Relaxed structures from a DFT study of HBr adsorbed on bare rutile SnO2(110)

They can include metastable forms and reference structures, such as a clean host or a free molecule. Learned potentials proposed many of the starting structures, and made any amorphous part.

A slab (BrHO96Sn48), relaxed in r2SCAN+rVV10 with the first 72 atoms held:
146
Lattice="11.7086 0 0 4.0184 10.9974 0 0 0 30" pbc="T T F"
O 7.163 0.916 5
O 9.784 2.749 5
O 12.405 4.582 5
O 3.318 6.415 5
O 5.939 8.248 5
O 8.56 10.081 5
Sn 5.852 0 6.164
Sn 8.473 1.833 6.164
Sn 11.095 3.666 6.164
Sn 13.716 5.498 6.164
Sn 4.628 7.331 6.164
Sn 7.25 9.164 6.164
O 9.682 0.104 6.285
O 4.644 1.728 6.286
O 12.303 1.937 6.285
O 7.265 3.561 6.286
O 3.216 3.77 6.285
O 9.886 5.394 6.286
O 5.837 5.603 6.285
O 12.507 7.226 6.286
O 8.458 7.436 6.285
O 3.42 9.059 6.286
O 11.079 9.269 6.285
O 6.041 10.892 6.286
Sn 11.706 0 6.57
Sn 2.619 1.833 6.57
Sn 5.24 3.666 6.57
Sn 7.861 5.498 6.57
Sn 10.482 7.331 6.57
Sn 13.104 9.164 6.57
O 7.163 0.916 7.616
O 9.784 2.749 7.616
O 12.405 4.582 7.616
O 3.318 6.415 7.616
O 5.939 8.248 7.616
O 8.56 10.08 7.616
O 11.706 0 8.556
O 2.619 1.833 8.556
O 5.24 3.666 8.556
O 7.861 5.499 8.556
O 10.482 7.332 8.556
O 13.103 9.165 8.556
Sn 7.163 0.916 9.634
Sn 9.784 2.749 9.634
Sn 12.405 4.582 9.634
Sn 3.317 6.415 9.634
Sn 5.939 8.248 9.634
Sn 8.56 10.081 9.634
O 9.226 0.756 9.745
O 5.099 1.077 9.744
O 11.848 2.589 9.745
O 7.72 2.91 9.744
O 2.76 4.421 9.745
O 10.341 4.743 9.744
O 5.381 6.254 9.745
O 12.962 6.576 9.744
O 8.002 8.087 9.745
O 3.875 8.409 9.744
O 10.623 9.92 9.745
O 6.496 10.242 9.744
Sn 1.308 0.916 9.898
Sn 3.929 2.749 9.898
Sn 6.551 4.582 9.898
Sn 9.172 6.415 9.898
Sn 11.793 8.248 9.898
Sn 14.414 10.081 9.898
O 11.706 0 11.166
O 2.619 1.833 11.166
O 5.24 3.666 11.166
O 7.861 5.498 11.166
O 10.482 7.331 11.166
O 13.104 9.164 11.166
O 7.18 0.944 11.725
O 9.777 2.759 11.748
O 12.373 4.575 11.725
O 3.324 6.41 11.714
O 5.943 8.241 11.719
O 8.562 10.073 11.714
Sn 5.86 0.005 12.964
Sn 13.708 5.493 12.964
Sn 4.625 7.331 12.985
Sn 7.25 9.167 12.985
O 4.679 1.669 13.126
Sn 8.491 1.844 13.054
Sn 11.077 3.652 13.054
O 3.172 3.823 13.115
O 12.55 7.173 13.126
O 3.46 9 13.133
O 11.044 9.328 13.114
O 6.083 10.834 13.133
O 9.647 0.155 13.15
Sn 2.617 1.832 13.25
O 12.267 1.987 13.15
O 7.299 3.519 13.183
Sn 5.229 3.661 13.224
O 9.913 5.347 13.183
Sn 7.859 5.502 13.247
O 5.801 5.66 13.152
Sn 10.49 7.34 13.224
O 8.417 7.489 13.152
Sn 13.105 9.165 13.25
Sn 4.017 10.996 13.251
O 7.14 0.896 14.316
O 12.432 4.596 14.316
O 3.322 6.406 14.324
O 5.941 8.245 14.327
O 8.567 10.073 14.324
O 9.788 2.743 14.425
O 5.167 3.678 15.234
O 10.496 7.405 15.234
O 2.638 1.817 15.267
O 7.824 5.552 15.306
O 13.111 9.141 15.268
O 4.044 10.957 15.265
Sn 7.151 0.915 16.297
Sn 12.41 4.592 16.297
Sn 3.324 6.409 16.308
Sn 5.929 8.261 16.306
Sn 8.563 10.072 16.308
O 7.695 2.868 16.445
O 10.389 4.752 16.445
O 9.148 0.771 16.511
Sn 9.787 2.744 16.521
O 11.86 2.667 16.511
O 5.129 1.018 16.592
O 2.73 4.482 16.615
Sn 6.495 4.534 16.594
O 5.372 6.305 16.613
Sn 9.235 6.45 16.594
O 13.007 6.527 16.592
O 7.958 8.113 16.613
O 3.915 8.339 16.61
O 10.576 9.969 16.615
O 6.547 10.18 16.61
Sn 1.301 0.93 16.709
Sn 3.911 2.735 16.73
Sn 11.813 8.261 16.73
Sn 14.404 10.092 16.709
O 11.7 0.009 17.868
O 2.62 1.812 17.896
O 5.254 3.673 17.859
O 7.871 5.484 17.883
O 10.471 7.32 17.859
O 13.123 9.156 17.896
H 8.281 4.898 18.548
Br 9.663 2.921 19.062

A slab (BrHO96Sn48), relaxed in r2SCAN+rVV10 with the first 72 atoms held:
146
Lattice="11.7086 0 0 4.0184 10.9974 0 0 0 30" pbc="T T F"
O 7.163 0.916 5
O 9.784 2.749 5
O 12.405 4.582 5
O 3.318 6.415 5
O 5.939 8.248 5
O 8.56 10.081 5
Sn 5.852 0 6.164
Sn 8.473 1.833 6.164
Sn 11.095 3.666 6.164
Sn 13.716 5.498 6.164
Sn 4.628 7.331 6.164
Sn 7.25 9.164 6.164
O 9.682 0.104 6.285
O 4.644 1.728 6.286
O 12.303 1.937 6.285
O 7.265 3.561 6.286
O 3.216 3.77 6.285
O 9.886 5.394 6.286
O 5.837 5.603 6.285
O 12.507 7.226 6.286
O 8.458 7.436 6.285
O 3.42 9.059 6.286
O 11.079 9.269 6.285
O 6.041 10.892 6.286
Sn 11.706 0 6.57
Sn 2.619 1.833 6.57
Sn 5.24 3.666 6.57
Sn 7.861 5.498 6.57
Sn 10.482 7.331 6.57
Sn 13.104 9.164 6.57
O 7.163 0.916 7.616
O 9.784 2.749 7.616
O 12.405 4.582 7.616
O 3.318 6.415 7.616
O 5.939 8.248 7.616
O 8.56 10.08 7.616
O 11.706 0 8.556
O 2.619 1.833 8.556
O 5.24 3.666 8.556
O 7.861 5.499 8.556
O 10.482 7.332 8.556
O 13.103 9.165 8.556
Sn 7.163 0.916 9.634
Sn 9.784 2.749 9.634
Sn 12.405 4.582 9.634
Sn 3.317 6.415 9.634
Sn 5.939 8.248 9.634
Sn 8.56 10.081 9.634
O 9.226 0.756 9.745
O 5.099 1.077 9.744
O 11.848 2.589 9.745
O 7.72 2.91 9.744
O 2.76 4.421 9.745
O 10.341 4.743 9.744
O 5.381 6.254 9.745
O 12.962 6.576 9.744
O 8.002 8.087 9.745
O 3.875 8.409 9.744
O 10.623 9.92 9.745
O 6.496 10.242 9.744
Sn 1.308 0.916 9.898
Sn 3.929 2.749 9.898
Sn 6.551 4.582 9.898
Sn 9.172 6.415 9.898
Sn 11.793 8.248 9.898
Sn 14.414 10.081 9.898
O 11.706 0 11.166
O 2.619 1.833 11.166
O 5.24 3.666 11.166
O 7.861 5.498 11.166
O 10.482 7.331 11.166
O 13.104 9.164 11.166
O 7.156 0.92 11.714
O 9.816 2.755 11.725
O 12.413 4.57 11.748
O 3.3 6.386 11.725
O 5.936 8.255 11.714
O 8.555 10.087 11.719
Sn 8.481 1.836 12.964
Sn 4.621 7.325 12.964
Sn 7.249 9.16 12.985
Sn 9.874 10.995 12.985
O 9.639 0.156 13.127
O 7.309 3.506 13.115
Sn 11.112 3.677 13.054
O 9.922 5.342 13.15
Sn 13.698 5.485 13.054
O 5.801 5.66 13.127
O 12.542 7.174 13.15
O 8.416 7.493 13.134
O 3.455 8.999 13.114
O 11.039 9.327 13.133
O 4.68 1.669 13.153
Sn 2.622 1.827 13.247
O 12.276 1.982 13.184
Sn 5.252 3.668 13.224
O 3.182 3.81 13.184
Sn 7.864 5.498 13.25
Sn 13.103 9.161 13.25
O 6.083 10.838 13.153
Sn 15.718 10.987 13.224
Sn 10.482 7.331 13.252
O 7.159 0.923 14.324
O 9.758 2.732 14.316
O 3.342 6.433 14.317
O 5.933 8.253 14.324
O 8.559 10.081 14.327
O 12.401 4.587 14.426
O 5.315 3.651 15.234
O 4.004 10.921 15.234
O 2.659 1.775 15.307
O 7.843 5.512 15.267
O 10.455 7.37 15.265
O 13.097 9.185 15.268
Sn 7.157 0.918 16.308
Sn 9.78 2.735 16.297
Sn 3.331 6.413 16.298
Sn 5.938 8.252 16.308
Sn 8.571 10.063 16.306
O 11.801 2.576 16.443
O 2.787 4.46 16.444
Sn 12.403 4.584 16.522
O 10.331 4.66 16.509
O 13.043 6.556 16.511
O 9.183 0.8 16.593
Sn 1.246 0.878 16.594
O 5.11 1.022 16.612
Sn 3.986 2.793 16.595
O 7.751 2.845 16.614
O 5.353 6.31 16.593
O 7.953 8.145 16.612
O 3.924 8.356 16.614
O 10.585 9.985 16.613
O 6.542 10.212 16.611
Sn 6.572 4.593 16.73
Sn 9.181 6.398 16.708
Sn 11.806 8.233 16.709
Sn 14.396 10.065 16.73
O 0.012 0.007 17.859
O 2.611 1.843 17.884
O 5.229 3.654 17.86
O 7.863 5.514 17.896
O 10.494 7.313 17.868
O 13.087 9.168 17.896
H 2.205 2.425 18.556
Br 12.526 4.403 19.061

A slab (BrHO96Sn48), relaxed in r2SCAN+rVV10 with the first 72 atoms held:
146
Lattice="11.7086 0 0 4.0184 10.9974 0 0 0 30" pbc="T T F"
O 7.163 0.916 5
O 9.784 2.749 5
O 12.405 4.582 5
O 3.318 6.415 5
O 5.939 8.248 5
O 8.56 10.081 5
Sn 5.852 0 6.164
Sn 8.473 1.833 6.164
Sn 11.095 3.666 6.164
Sn 13.716 5.498 6.164
Sn 4.628 7.331 6.164
Sn 7.25 9.164 6.164
O 9.682 0.104 6.285
O 4.644 1.728 6.286
O 12.303 1.937 6.285
O 7.265 3.561 6.286
O 3.216 3.77 6.285
O 9.886 5.394 6.286
O 5.837 5.603 6.285
O 12.507 7.226 6.286
O 8.458 7.436 6.285
O 3.42 9.059 6.286
O 11.079 9.269 6.285
O 6.041 10.892 6.286
Sn 11.706 0 6.57
Sn 2.619 1.833 6.57
Sn 5.24 3.666 6.57
Sn 7.861 5.498 6.57
Sn 10.482 7.331 6.57
Sn 13.104 9.164 6.57
O 7.163 0.916 7.616
O 9.784 2.749 7.616
O 12.405 4.582 7.616
O 3.318 6.415 7.616
O 5.939 8.248 7.616
O 8.56 10.08 7.616
O 11.706 0 8.556
O 2.619 1.833 8.556
O 5.24 3.666 8.556
O 7.861 5.499 8.556
O 10.482 7.332 8.556
O 13.103 9.165 8.556
Sn 7.163 0.916 9.634
Sn 9.784 2.749 9.634
Sn 12.405 4.582 9.634
Sn 3.317 6.415 9.634
Sn 5.939 8.248 9.634
Sn 8.56 10.081 9.634
O 9.226 0.756 9.745
O 5.099 1.077 9.744
O 11.848 2.589 9.745
O 7.72 2.91 9.744
O 2.76 4.421 9.745
O 10.341 4.743 9.744
O 5.381 6.254 9.745
O 12.962 6.576 9.744
O 8.002 8.087 9.745
O 3.875 8.409 9.744
O 10.623 9.92 9.745
O 6.496 10.242 9.744
Sn 1.308 0.916 9.898
Sn 3.929 2.749 9.898
Sn 6.551 4.582 9.898
Sn 9.172 6.415 9.898
Sn 11.793 8.248 9.898
Sn 14.414 10.081 9.898
O 11.706 0 11.166
O 2.619 1.833 11.166
O 5.24 3.666 11.166
O 7.861 5.498 11.166
O 10.482 7.331 11.166
O 13.104 9.164 11.166
O 7.195 0.923 11.725
O 9.791 2.739 11.748
O 12.387 4.554 11.725
O 3.315 6.423 11.714
O 5.934 8.255 11.719
O 8.553 10.086 11.714
Sn 5.859 0.005 12.964
Sn 13.708 5.494 12.964
Sn 4.627 7.329 12.985
Sn 7.252 9.164 12.985
O 4.687 1.675 13.114
Sn 8.49 1.846 13.054
O 7.301 3.511 13.15
Sn 11.076 3.654 13.054
O 3.18 3.829 13.127
O 9.92 5.343 13.15
O 5.794 5.662 13.134
O 12.542 7.168 13.114
O 8.417 7.496 13.134
O 11.036 9.323 13.126
O 9.654 0.151 13.183
Sn 2.63 1.837 13.224
O 12.269 1.979 13.183
Sn 5.242 3.667 13.25
Sn 10.481 7.33 13.25
O 3.461 9.007 13.152
Sn 13.096 9.156 13.224
O 6.076 10.836 13.152
Sn 4.019 10.994 13.246
Sn 7.86 5.499 13.252
O 7.135 0.902 14.316
O 12.428 4.603 14.316
O 3.311 6.423 14.324
O 5.937 8.251 14.327
O 8.555 10.09 14.324
O 9.779 2.756 14.425
O 2.693 1.819 15.234
O 13.091 9.09 15.234
O 5.221 3.681 15.267
O 7.833 5.539 15.265
O 10.475 7.354 15.267
O 4.055 10.941 15.306
Sn 7.157 0.905 16.297
Sn 12.417 4.583 16.297
Sn 3.315 6.423 16.308
Sn 5.948 8.234 16.306
Sn 8.553 10.086 16.308
O 9.178 0.746 16.442
O 11.873 2.631 16.442
O 7.708 2.83 16.512
Sn 9.78 2.754 16.521
O 10.42 4.726 16.512
Sn 1.363 0.964 16.593
O 5.129 1.015 16.616
O 2.731 4.48 16.591
O 5.331 6.316 16.611
O 13.01 6.526 16.616
O 7.962 8.156 16.611
O 3.92 8.382 16.614
O 10.579 9.968 16.592
Sn 14.351 10.046 16.593
O 6.505 10.19 16.614
Sn 3.949 2.763 16.73
Sn 6.558 4.568 16.709
Sn 9.182 6.403 16.709
Sn 11.774 8.234 16.73
O 11.694 0.018 17.882
O 2.605 1.825 17.859
O 5.24 3.686 17.896
O 7.871 5.485 17.868
O 10.464 7.339 17.896
O 13.115 9.175 17.859
H 11.283 0.605 18.547
Br 9.909 2.57 19.061

A slab (BrHO96Sn48), relaxed in r2SCAN+rVV10 with the first 72 atoms held:
146
Lattice="11.7086 0 0 4.0184 10.9974 0 0 0 30" pbc="T T F"
O 7.163 0.916 5
O 9.784 2.749 5
O 12.405 4.582 5
O 3.318 6.415 5
O 5.939 8.248 5
O 8.56 10.081 5
Sn 5.852 0 6.164
Sn 8.473 1.833 6.164
Sn 11.095 3.666 6.164
Sn 13.716 5.498 6.164
Sn 4.628 7.331 6.164
Sn 7.25 9.164 6.164
O 9.682 0.104 6.285
O 4.644 1.728 6.286
O 12.303 1.937 6.285
O 7.265 3.561 6.286
O 3.216 3.77 6.285
O 9.886 5.394 6.286
O 5.837 5.603 6.285
O 12.507 7.226 6.286
O 8.458 7.436 6.285
O 3.42 9.059 6.286
O 11.079 9.269 6.285
O 6.041 10.892 6.286
Sn 11.706 0 6.57
Sn 2.619 1.833 6.57
Sn 5.24 3.666 6.57
Sn 7.861 5.498 6.57
Sn 10.482 7.331 6.57
Sn 13.104 9.164 6.57
O 7.163 0.916 7.616
O 9.784 2.749 7.616
O 12.405 4.582 7.616
O 3.318 6.415 7.616
O 5.939 8.248 7.616
O 8.56 10.08 7.616
O 11.706 0 8.556
O 2.619 1.833 8.556
O 5.24 3.666 8.556
O 7.861 5.499 8.556
O 10.482 7.332 8.556
O 13.103 9.165 8.556
Sn 7.163 0.916 9.634
Sn 9.784 2.749 9.634
Sn 12.405 4.582 9.634
Sn 3.317 6.415 9.634
Sn 5.939 8.248 9.634
Sn 8.56 10.081 9.634
O 9.226 0.756 9.745
O 5.099 1.077 9.744
O 11.848 2.589 9.745
O 7.72 2.91 9.744
O 2.76 4.421 9.745
O 10.341 4.743 9.744
O 5.381 6.254 9.745
O 12.962 6.576 9.744
O 8.002 8.087 9.745
O 3.875 8.409 9.744
O 10.623 9.92 9.745
O 6.496 10.242 9.744
Sn 1.308 0.916 9.898
Sn 3.929 2.749 9.898
Sn 6.551 4.582 9.898
Sn 9.172 6.415 9.898
Sn 11.793 8.248 9.898
Sn 14.414 10.081 9.898
O 11.706 0 11.166
O 2.619 1.833 11.166
O 5.24 3.666 11.166
O 7.861 5.498 11.166
O 10.482 7.331 11.166
O 13.104 9.164 11.166
O 7.16 0.924 11.714
O 9.779 2.756 11.719
O 12.398 4.587 11.714
O 3.349 6.422 11.725
O 5.946 8.238 11.748
O 8.542 10.053 11.725
Sn 8.473 1.83 12.986
Sn 11.097 3.665 12.986
Sn 2.014 5.503 12.964
Sn 9.863 10.992 12.964
O 9.639 0.163 13.133
O 4.678 1.669 13.114
O 12.263 1.997 13.133
O 3.173 3.824 13.126
O 12.551 7.174 13.114
Sn 4.645 7.344 13.053
O 3.456 9.01 13.149
Sn 7.231 9.153 13.053
O 11.043 9.327 13.126
O 6.075 10.842 13.149
O 7.306 3.508 13.152
Sn 5.232 3.657 13.224
O 9.922 5.337 13.152
Sn 7.864 5.495 13.247
O 5.809 5.649 13.183
Sn 10.493 7.335 13.224
O 8.424 7.478 13.183
Sn 11.706 0 13.252
Sn 2.618 1.831 13.25
Sn 13.106 9.165 13.25
O 7.156 0.923 14.324
O 9.783 2.751 14.327
O 12.401 4.59 14.324
O 3.291 6.4 14.316
O 8.583 10.101 14.316
O 5.934 8.254 14.424
O 5.227 3.591 15.233
O 10.556 7.318 15.233
O 11.678 0.04 15.265
O 2.611 1.856 15.267
O 7.9 5.444 15.306
O 13.084 9.179 15.268
Sn 7.161 0.923 16.308
Sn 9.794 2.735 16.306
Sn 12.399 4.586 16.308
Sn 3.314 6.403 16.297
Sn 8.572 10.08 16.297
O 5.334 6.245 16.443
O 8.028 8.129 16.443
O 3.863 8.328 16.509
Sn 5.935 8.253 16.52
O 6.575 10.225 16.509
O 9.177 0.816 16.612
O 5.147 1.026 16.615
O 11.808 2.656 16.612
O 7.765 2.882 16.612
O 2.716 4.469 16.593
Sn 6.488 4.546 16.593
O 10.352 4.691 16.612
Sn 9.227 6.462 16.593
O 12.993 6.513 16.615
O 10.594 9.977 16.593
Sn 1.32 0.903 16.709
Sn 3.911 2.735 16.731
Sn 11.813 8.26 16.731
Sn 14.422 10.066 16.709
O 2.601 1.839 17.896
O 5.253 3.675 17.859
O 7.852 5.512 17.883
O 10.469 7.322 17.859
O 13.104 9.183 17.896
O 4.027 10.981 17.868
H 7.443 6.096 18.551
Br 6.06 8.075 19.06

A slab (BrHO96Sn48), relaxed in r2SCAN+rVV10 with the first 72 atoms held:
146
Lattice="11.7086 0 0 4.0184 10.9974 0 0 0 30" pbc="T T F"
O 7.163 0.916 5
O 9.784 2.749 5
O 12.405 4.582 5
O 3.318 6.415 5
O 5.939 8.248 5
O 8.56 10.081 5
Sn 5.852 0 6.164
Sn 8.473 1.833 6.164
Sn 11.095 3.666 6.164
Sn 13.716 5.498 6.164
Sn 4.628 7.331 6.164
Sn 7.25 9.164 6.164
O 9.682 0.104 6.285
O 4.644 1.728 6.286
O 12.303 1.937 6.285
O 7.265 3.561 6.286
O 3.216 3.77 6.285
O 9.886 5.394 6.286
O 5.837 5.603 6.285
O 12.507 7.226 6.286
O 8.458 7.436 6.285
O 3.42 9.059 6.286
O 11.079 9.269 6.285
O 6.041 10.892 6.286
Sn 11.706 0 6.57
Sn 2.619 1.833 6.57
Sn 5.24 3.666 6.57
Sn 7.861 5.498 6.57
Sn 10.482 7.331 6.57
Sn 13.104 9.164 6.57
O 7.163 0.916 7.616
O 9.784 2.749 7.616
O 12.405 4.582 7.616
O 3.318 6.415 7.616
O 5.939 8.248 7.616
O 8.56 10.08 7.616
O 11.706 0 8.556
O 2.619 1.833 8.556
O 5.24 3.666 8.556
O 7.861 5.499 8.556
O 10.482 7.332 8.556
O 13.103 9.165 8.556
Sn 7.163 0.916 9.634
Sn 9.784 2.749 9.634
Sn 12.405 4.582 9.634
Sn 3.317 6.415 9.634
Sn 5.939 8.248 9.634
Sn 8.56 10.081 9.634
O 9.226 0.756 9.745
O 5.099 1.077 9.744
O 11.848 2.589 9.745
O 7.72 2.91 9.744
O 2.76 4.421 9.745
O 10.341 4.743 9.744
O 5.381 6.254 9.745
O 12.962 6.576 9.744
O 8.002 8.087 9.745
O 3.875 8.409 9.744
O 10.623 9.92 9.745
O 6.496 10.242 9.744
Sn 1.308 0.916 9.898
Sn 3.929 2.749 9.898
Sn 6.551 4.582 9.898
Sn 9.172 6.415 9.898
Sn 11.793 8.248 9.898
Sn 14.414 10.081 9.898
O 11.706 0 11.166
O 2.619 1.833 11.166
O 5.24 3.666 11.166
O 7.861 5.498 11.166
O 10.482 7.331 11.166
O 13.104 9.164 11.166
O 7.15 0.881 11.725
O 9.786 2.75 11.714
O 12.405 4.582 11.719
O 3.315 6.413 11.714
O 5.975 8.248 11.725
O 8.572 10.063 11.748
Sn 8.472 1.818 12.964
Sn 11.1 3.653 12.985
Sn 2.016 5.489 12.985
Sn 4.642 7.327 12.964
O 9.652 0.153 13.13
O 4.684 1.668 13.146
O 12.266 1.986 13.137
O 7.306 3.492 13.11
O 3.181 3.821 13.137
O 9.933 5.331 13.149
O 5.8 5.647 13.13
O 12.549 7.16 13.148
O 3.469 8.997 13.11
Sn 7.272 9.168 13.054
O 6.083 10.833 13.146
Sn 9.859 10.976 13.053
Sn 5.245 3.654 13.25
Sn 7.86 5.48 13.224
Sn 10.491 7.318 13.247
O 8.436 7.473 13.187
Sn 13.121 9.158 13.224
O 11.051 9.301 13.186
Sn 4.024 10.988 13.25
Sn 2.624 1.824 13.251
O 7.192 0.926 14.316
O 9.784 2.746 14.324
O 12.41 4.574 14.327
O 3.319 6.413 14.324
O 5.918 8.223 14.316
O 8.562 10.076 14.425
O 7.859 5.406 15.234
O 13.189 9.133 15.234
O 2.602 1.855 15.265
O 5.244 3.67 15.267
O 10.533 7.258 15.306
O 15.717 10.994 15.267
Sn 7.187 0.897 16.297
Sn 9.794 2.737 16.308
Sn 12.427 4.548 16.306
Sn 3.323 6.4 16.308
Sn 5.946 8.217 16.297
O 7.967 8.058 16.441
O 10.662 9.942 16.441
O 5.191 1.041 16.513
O 6.497 10.141 16.513
Sn 8.569 10.066 16.52
O 9.21 0.794 16.59
O 11.81 2.629 16.609
O 7.781 2.84 16.617
O 2.733 4.469 16.609
O 10.399 4.696 16.614
O 5.349 6.282 16.59
Sn 9.121 6.36 16.594
O 12.985 6.504 16.614
O 3.918 8.326 16.617
Sn 11.86 8.275 16.594
Sn 1.328 0.882 16.709
Sn 3.953 2.717 16.709
Sn 6.544 4.548 16.73
Sn 14.446 10.074 16.73
O 2.642 1.798 17.867
O 5.235 3.652 17.896
O 7.887 5.488 17.859
O 10.482 7.33 17.883
O 13.103 9.135 17.859
O 4.029 10.996 17.896
H 10.069 7.921 18.543
Br 8.698 9.881 19.06
